Relaxed structures from a DFT study of the etch step *MoOF2 + *F → MoOF3(g) (the Mo is an adatom, and takes F from the terrace) on Mo(110) with 0.9 F per nm² on its terrace

They can include metastable forms and reference structures, such as a clean host or a free molecule. Learned potentials proposed many of the starting structures, and made any amorphous part.

A slab (3 F, 65 Mo and 1 O atoms), relaxed in r2SCAN+rVV10 with the first 32 atoms held:
69
Lattice="10.8912 0 0 -3.6304 10.2683 0 0 0 22.5" pbc="T T F"
Mo 0.908 1.284 6
Mo 3.63 1.284 6
Mo 6.353 1.284 6
Mo 9.076 1.284 6
Mo 0 3.851 6
Mo 2.723 3.851 6
Mo 5.446 3.851 6
Mo 8.168 3.851 6
Mo -0.908 6.418 6
Mo 1.815 6.418 6
Mo 4.538 6.418 6
Mo 7.261 6.418 6
Mo -1.815 8.985 6
Mo 0.908 8.985 6
Mo 3.63 8.985 6
Mo 6.353 8.985 6
Mo 0 0 8.223
Mo 2.723 0 8.223
Mo 5.446 0 8.223
Mo 8.168 0 8.223
Mo -0.908 2.567 8.223
Mo 1.815 2.567 8.223
Mo 4.538 2.567 8.223
Mo 7.261 2.567 8.223
Mo -1.815 5.134 8.223
Mo 0.908 5.134 8.223
Mo 3.63 5.134 8.223
Mo 6.353 5.134 8.223
Mo -2.723 7.701 8.223
Mo 0 7.701 8.223
Mo 2.723 7.701 8.223
Mo 5.446 7.701 8.223
Mo 0.905 1.274 10.448
Mo 2.708 3.811 10.425
Mo -0.913 6.425 10.442
Mo 1.8 6.423 10.442
Mo 4.568 6.445 10.425
Mo 7.28 6.427 10.43
Mo 3.635 1.274 10.454
Mo 6.333 1.29 10.468
Mo 9.08 1.283 10.453
Mo 5.425 3.849 10.476
Mo -0.02 3.854 10.462
Mo 8.152 3.851 10.492
Mo -1.814 8.993 10.462
Mo 0.91 8.985 10.45
Mo 3.624 8.988 10.454
Mo 6.354 8.997 10.462
Mo 2.723 0.002 12.566
Mo 10.862 0.012 12.584
Mo -0.853 2.518 12.602
Mo 1.791 2.595 12.553
Mo 0.871 5.157 12.595
Mo 3.521 5.181 12.577
Mo 9.058 5.175 12.639
Mo -0.008 7.693 12.581
Mo 2.682 7.742 12.616
Mo 5.433 7.697 12.602
Mo 8.166 7.654 12.575
Mo 1.816 10.247 12.591
Mo 4.522 10.264 12.588
Mo 4.556 2.514 12.744
Mo 7.284 2.494 12.669
Mo 6.314 5.212 12.664
O 6.065 3.576 13.931
F 8.837 3.474 14.069
Mo 4.555 4.769 14.643
F 3.907 2.834 14.822
F 4.087 6.032 15.932

A slab (3 F, 65 Mo and 1 O atoms), relaxed in r2SCAN+rVV10 with the first 32 atoms held:
69
Lattice="10.8912 0 0 -3.6304 10.2683 0 0 0 22.5" pbc="T T F"
Mo 0.908 1.284 6
Mo 3.63 1.284 6
Mo 6.353 1.284 6
Mo 9.076 1.284 6
Mo 0 3.851 6
Mo 2.723 3.851 6
Mo 5.446 3.851 6
Mo 8.168 3.851 6
Mo -0.908 6.418 6
Mo 1.815 6.418 6
Mo 4.538 6.418 6
Mo 7.261 6.418 6
Mo -1.815 8.985 6
Mo 0.908 8.985 6
Mo 3.63 8.985 6
Mo 6.353 8.985 6
Mo 0 0 8.223
Mo 2.723 0 8.223
Mo 5.446 0 8.223
Mo 8.168 0 8.223
Mo -0.908 2.567 8.223
Mo 1.815 2.567 8.223
Mo 4.538 2.567 8.223
Mo 7.261 2.567 8.223
Mo -1.815 5.134 8.223
Mo 0.908 5.134 8.223
Mo 3.63 5.134 8.223
Mo 6.353 5.134 8.223
Mo -2.723 7.701 8.223
Mo 0 7.701 8.223
Mo 2.723 7.701 8.223
Mo 5.446 7.701 8.223
Mo 9.08 1.275 10.44
Mo -0.007 3.848 10.443
Mo 2.712 3.814 10.427
Mo 1.809 6.427 10.44
Mo 4.571 6.443 10.427
Mo 7.283 6.432 10.441
Mo 0.92 8.986 10.446
Mo 6.35 8.998 10.447
Mo 0.9 1.276 10.462
Mo 3.634 1.271 10.458
Mo 6.337 1.297 10.484
Mo 8.162 3.843 10.464
Mo 5.424 3.852 10.472
Mo -0.907 6.414 10.468
Mo -1.809 8.983 10.475
Mo 3.628 8.986 10.455
Mo 2.729 0.017 12.569
Mo 7.332 2.513 12.628
Mo 1.805 2.577 12.556
Mo 9.953 2.594 12.59
Mo -1.751 5.11 12.613
Mo 0.925 5.104 12.606
Mo 3.546 5.179 12.584
Mo 6.369 5.15 12.643
Mo 0.041 7.679 12.628
Mo 2.654 7.726 12.61
Mo 5.457 7.668 12.603
Mo 8.087 7.734 12.599
Mo 1.807 10.243 12.597
Mo 7.264 10.244 12.584
Mo 4.535 10.262 12.582
Mo 4.537 2.494 12.752
O 6.078 3.517 13.916
F -1.528 6.854 14.066
Mo 4.618 4.766 14.639
F 3.937 2.851 14.848
F 4.199 6.048 15.925

A slab (3 F, 65 Mo and 1 O atoms), relaxed in r2SCAN+rVV10 with the first 32 atoms held:
69
Lattice="10.8912 0 0 -3.6304 10.2683 0 0 0 22.5" pbc="T T F"
Mo 0.908 1.284 6
Mo 3.63 1.284 6
Mo 6.353 1.284 6
Mo 9.076 1.284 6
Mo 0 3.851 6
Mo 2.723 3.851 6
Mo 5.446 3.851 6
Mo 8.168 3.851 6
Mo -0.908 6.418 6
Mo 1.815 6.418 6
Mo 4.538 6.418 6
Mo 7.261 6.418 6
Mo -1.815 8.985 6
Mo 0.908 8.985 6
Mo 3.63 8.985 6
Mo 6.353 8.985 6
Mo 0 0 8.223
Mo 2.723 0 8.223
Mo 5.446 0 8.223
Mo 8.168 0 8.223
Mo -0.908 2.567 8.223
Mo 1.815 2.567 8.223
Mo 4.538 2.567 8.223
Mo 7.261 2.567 8.223
Mo -1.815 5.134 8.223
Mo 0.908 5.134 8.223
Mo 3.63 5.134 8.223
Mo 6.353 5.134 8.223
Mo -2.723 7.701 8.223
Mo 0 7.701 8.223
Mo 2.723 7.701 8.223
Mo 5.446 7.701 8.223
Mo 3.632 1.285 10.448
Mo 2.72 3.842 10.445
Mo 8.164 3.851 10.436
Mo -0.917 6.417 10.448
Mo 1.8 6.381 10.433
Mo 0.892 8.992 10.441
Mo 3.663 9.014 10.447
Mo 6.371 8.991 10.417
Mo 0.906 1.284 10.458
Mo 6.35 1.285 10.476
Mo 9.067 1.296 10.476
Mo -0.012 3.844 10.467
Mo 5.433 3.868 10.479
Mo 4.512 6.423 10.47
Mo 7.249 6.419 10.463
Mo -1.814 8.981 10.452
Mo 2.753 -0.001 12.585
Mo -0.904 2.57 12.576
Mo 1.806 2.563 12.575
Mo 4.451 2.592 12.584
Mo 7.217 2.596 12.637
Mo 6.427 5.066 12.629
Mo 9.047 5.13 12.587
Mo 0.886 5.159 12.555
Mo -2.692 7.715 12.58
Mo -0.044 7.716 12.615
Mo 2.612 7.746 12.578
Mo 4.605 10.219 12.628
Mo 7.227 10.258 12.575
Mo 5.377 0.048 12.651
Mo 5.47 7.737 12.662
Mo 3.61 5.072 12.752
O 5.157 6.073 13.906
F 6.952 0.867 14.07
Mo 3.705 7.341 14.627
F 3.011 5.431 14.845
F 3.279 8.66 15.871

A molecule (3 F, 1 Mo and 1 O atoms, net moment 1 μB), relaxed in r2SCAN+rVV10:
5
pbc="F F F"
Mo -0.025 -0.159 0.066
O 1.105 -1.239 0.627
F -1.197 0.622 1.281
F -0.884 -0.529 -1.543
F 1.001 1.305 -0.431

A slab (3 F, 65 Mo and 1 O atoms), relaxed in r2SCAN+rVV10 with the first 32 atoms held:
69
Lattice="10.8912 0 0 -3.6304 10.2683 0 0 0 22.5" pbc="T T F"
Mo 0.908 1.284 6
Mo 3.63 1.284 6
Mo 6.353 1.284 6
Mo 9.076 1.284 6
Mo 0 3.851 6
Mo 2.723 3.851 6
Mo 5.446 3.851 6
Mo 8.168 3.851 6
Mo -0.908 6.418 6
Mo 1.815 6.418 6
Mo 4.538 6.418 6
Mo 7.261 6.418 6
Mo -1.815 8.985 6
Mo 0.908 8.985 6
Mo 3.63 8.985 6
Mo 6.353 8.985 6
Mo 0 0 8.223
Mo 2.723 0 8.223
Mo 5.446 0 8.223
Mo 8.168 0 8.223
Mo -0.908 2.567 8.223
Mo 1.815 2.567 8.223
Mo 4.538 2.567 8.223
Mo 7.261 2.567 8.223
Mo -1.815 5.134 8.223
Mo 0.908 5.134 8.223
Mo 3.63 5.134 8.223
Mo 6.353 5.134 8.223
Mo -2.723 7.701 8.223
Mo 0 7.701 8.223
Mo 2.723 7.701 8.223
Mo 5.446 7.701 8.223
Mo 3.628 1.264 10.446
Mo 9.077 1.282 10.437
Mo 2.711 3.815 10.434
Mo -0.903 6.411 10.448
Mo 1.814 6.419 10.439
Mo 4.569 6.441 10.435
Mo 7.277 6.427 10.444
Mo 0.916 8.982 10.448
Mo 0.897 1.281 10.468
Mo 6.338 1.3 10.478
Mo -0.003 3.852 10.451
Mo 5.428 3.863 10.473
Mo 8.147 3.86 10.479
Mo -1.814 8.984 10.467
Mo 3.629 8.987 10.451
Mo 6.352 8.995 10.468
Mo 8.155 0.02 12.589
Mo 10.883 0.005 12.583
Mo 7.332 2.516 12.635
Mo 1.803 2.572 12.569
Mo 9.96 2.572 12.588
Mo -1.776 5.145 12.59
Mo 0.865 5.144 12.608
Mo 3.558 5.185 12.598
Mo -2.712 7.698 12.563
Mo 0.014 7.691 12.585
Mo 2.698 7.738 12.609
Mo 5.439 7.711 12.571
Mo 1.819 10.227 12.59
Mo -0.902 10.258 12.562
Mo 4.486 2.492 12.694
Mo 6.41 5.205 12.695
O 6.038 3.43 13.907
Mo 4.506 4.522 14.669
F 3.731 2.672 14.823
F 6.001 5.861 14.819
F 3.461 5.277 16.025

A slab (3 F, 65 Mo and 1 O atoms), relaxed in r2SCAN+rVV10 with the first 32 atoms held:
69
Lattice="10.8912 0 0 -3.6304 10.2683 0 0 0 22.5" pbc="T T F"
Mo 0.908 1.284 6
Mo 3.63 1.284 6
Mo 6.353 1.284 6
Mo 9.076 1.284 6
Mo 0 3.851 6
Mo 2.723 3.851 6
Mo 5.446 3.851 6
Mo 8.168 3.851 6
Mo -0.908 6.418 6
Mo 1.815 6.418 6
Mo 4.538 6.418 6
Mo 7.261 6.418 6
Mo -1.815 8.985 6
Mo 0.908 8.985 6
Mo 3.63 8.985 6
Mo 6.353 8.985 6
Mo 0 0 8.223
Mo 2.723 0 8.223
Mo 5.446 0 8.223
Mo 8.168 0 8.223
Mo -0.908 2.567 8.223
Mo 1.815 2.567 8.223
Mo 4.538 2.567 8.223
Mo 7.261 2.567 8.223
Mo -1.815 5.134 8.223
Mo 0.908 5.134 8.223
Mo 3.63 5.134 8.223
Mo 6.353 5.134 8.223
Mo -2.723 7.701 8.223
Mo 0 7.701 8.223
Mo 2.723 7.701 8.223
Mo 5.446 7.701 8.223
Mo 0.913 1.281 10.449
Mo -0.022 3.833 10.431
Mo 2.748 3.845 10.429
Mo 3.647 9.011 10.413
Mo 6.352 8.982 10.448
Mo 3.631 1.284 10.451
Mo 6.346 1.29 10.465
Mo 9.075 1.29 10.462
Mo 5.432 3.866 10.467
Mo 8.154 3.859 10.454
Mo -0.915 6.406 10.467
Mo 1.812 6.405 10.456
Mo 4.528 6.427 10.471
Mo 7.26 6.412 10.469
Mo -1.808 8.978 10.462
Mo 0.91 8.982 10.457
Mo 0.977 4.989 12.534
Mo 2.714 0.01 12.583
Mo 5.447 0.017 12.58
Mo 10.88 0.006 12.599
Mo 1.818 2.549 12.583
Mo 4.525 2.595 12.582
Mo 7.278 2.609 12.592
Mo 9.969 2.553 12.551
Mo 6.374 5.154 12.587
Mo 2.718 7.72 12.61
Mo 5.431 7.711 12.608
Mo 8.09 7.762 12.571
Mo 4.525 10.259 12.561
Mo -1.77 5.196 12.685
Mo -0.052 7.782 12.732
Mo 3.643 5.107 12.791
O -0.18 5.961 13.897
Mo 1.673 6.681 14.601
F 3.224 5.269 14.81
F 0.262 8.144 14.869
F 2.596 7.379 16.072

A slab (3 F, 65 Mo and 1 O atoms), relaxed in r2SCAN+rVV10 with the first 32 atoms held:
69
Lattice="10.8912 0 0 -3.6304 10.2683 0 0 0 22.5" pbc="T T F"
Mo 0.908 1.284 6
Mo 3.63 1.284 6
Mo 6.353 1.284 6
Mo 9.076 1.284 6
Mo 0 3.851 6
Mo 2.723 3.851 6
Mo 5.446 3.851 6
Mo 8.168 3.851 6
Mo -0.908 6.418 6
Mo 1.815 6.418 6
Mo 4.538 6.418 6
Mo 7.261 6.418 6
Mo -1.815 8.985 6
Mo 0.908 8.985 6
Mo 3.63 8.985 6
Mo 6.353 8.985 6
Mo 0 0 8.223
Mo 2.723 0 8.223
Mo 5.446 0 8.223
Mo 8.168 0 8.223
Mo -0.908 2.567 8.223
Mo 1.815 2.567 8.223
Mo 4.538 2.567 8.223
Mo 7.261 2.567 8.223
Mo -1.815 5.134 8.223
Mo 0.908 5.134 8.223
Mo 3.63 5.134 8.223
Mo 6.353 5.134 8.223
Mo -2.723 7.701 8.223
Mo 0 7.701 8.223
Mo 2.723 7.701 8.223
Mo 5.446 7.701 8.223
Mo 6.354 1.28 10.445
Mo 0.003 3.84 10.45
Mo -0.919 6.44 10.444
Mo 7.257 6.421 10.442
Mo 3.644 9.009 10.415
Mo 0.918 1.273 10.451
Mo 3.627 1.28 10.467
Mo 9.085 1.29 10.464
Mo 2.707 3.842 10.479
Mo 5.444 3.851 10.454
Mo 8.169 3.855 10.451
Mo 1.814 6.403 10.469
Mo 4.536 6.418 10.45
Mo -1.808 8.981 10.458
Mo 0.914 8.98 10.471
Mo 6.357 8.981 10.462
Mo 9.044 5.128 12.549
Mo 0.026 0.021 12.587
Mo 2.728 0.012 12.594
Mo 4.625 2.489 12.571
Mo 7.266 2.549 12.596
Mo 9.978 2.548 12.556
Mo 6.37 5.123 12.578
Mo 0.81 5.18 12.591
Mo -2.72 7.704 12.585
Mo 2.732 7.688 12.612
Mo 5.46 7.705 12.574
Mo 1.826 10.25 12.612
Mo 4.525 10.252 12.567
Mo 1.845 2.609 12.681
Mo 3.754 5.094 12.722
Mo -0.067 7.722 12.695
O 2.111 4.304 13.928
Mo 2.343 6.261 14.604
F 0.288 6.482 14.603
F 4.171 5.469 14.9
F 2.57 7.547 15.957
